Crystal record: Rb2ZrI3Br3 (R3m)

Rb2ZrI3Br3 was modelled from Rb2ZrI6 (Fm-3m; itself a constructed crystal) by making a 1 + 1 superlattice of I and Br (111) planes (on the ordered crystal's own axes).

The geometry is from HSE06 (VASP, 450 eV cutoff) under symmetry constraints. Values from r2SCAN (VASP) and the machine-learned potential PET-OMat-S follow a separate relaxation.

Computing times, on virtual CPUs of a shared Intel Xeon server
Method | k-points | One run
HSE06 (VASP) | 2×2×2 | not given
r2SCAN (VASP) | 4×4×4 | not given
TPSS (Quantum ESPRESSO) | 4×4×4 | 7.5 min on 8 CPUs
r2SCAN0 (VASP) | 2×2×2 | not given
PET-OMat-S | n/a | under 1 s on 1 CPU
One run is the wall time to compute the 9-atom cell from scratch, at fixed geometry with those k-points, plus any analysis of its bands, orbitals and charges, which differs between methods. Semilocal runs correct the energies, forces and stresses of HSE06 (VASP) for a coarse k-mesh, and a single run's time leaves them out.

A machine-learned potential finds that this structure, once disturbed, distorts and gains at least 7 meV per atom. Spin-orbit coupling is left out of the properties listed below, though the crystal holds I. The formation energy's elemental references include the Br2 molecule and the I2 molecule. The HSE06 k-mesh is coarse, which can put its gap about 0.05 eV off.

data_Rb2ZrI3Br3
_symmetry_space_group_name_H-M 'R3m'
_symmetry_Int_Tables_number 160
_cell_length_a 8.135
_cell_length_b 8.135
_cell_length_c 19.501
_cell_angle_alpha 90
_cell_angle_beta 90
_cell_angle_gamma 120
loop_
_atom_site_label
_atom_site_fract_x
_atom_site_fract_y
_atom_site_fract_z
Rb1 0 0 0.2491
Rb2 0 0 0.7503
Zr1 0 0 0.006
Br1 0.1538 0.3076 0.0803
I1 0.5028 0.0056 0.2512

Method | Band gap (eV) | Formation energy (eV/atom) | Volume per atom (Å³) | Harmonic-mean hole mass (m_e)
HSE06 | 2.98 | −1.640 | 41.39 | 0.81
r2SCAN | 2.26 | −1.774 | 40.13 | 0.79
PET-OMat-S | n/a | −1.561 | 42.40 | n/a

In HSE06 the gap is nearly direct; the valence edge is mainly I p; the conduction edge is mainly Zr d. Local-orbital LDA in the program SIESTA disagrees on the volume per atom, giving 33.79 Å³. r2SCAN0 typically makes a semiconductor's gap 0.7 eV too wide. The hybrid r2SCAN0 in the program VASP disagrees on the band gap, giving 3.93 eV.

At 0 K, PET-OMat-S finds a vibration that is very soft or unstable.